Relaxed crystal structures

NaAlPH (P63mc), relaxed in r2SCAN:
{"group": "P6_3mc", "cell": {"a": 3.859, "c": 10.746}, "sites": [["Na", "2b", "1/3", "2/3", 0], ["Al", "2a", 0, 0, 0.2374], ["P", "2b", "1/3", "2/3", 0.3092], ["H", "2a", 0, 0, 0.0827]]}

NaAlPH (P3m1), relaxed in r2SCAN:
{"group": "P3m1", "cell": {"a": 3.834, "c": 5.511}, "sites": [["Na", "1b", "1/3", "2/3", 0], ["Al", "1a", 0, 0, 0.4885], ["P", "1c", "2/3", "1/3", 0.6334], ["H", "1a", 0, 0, 0.1854]]}
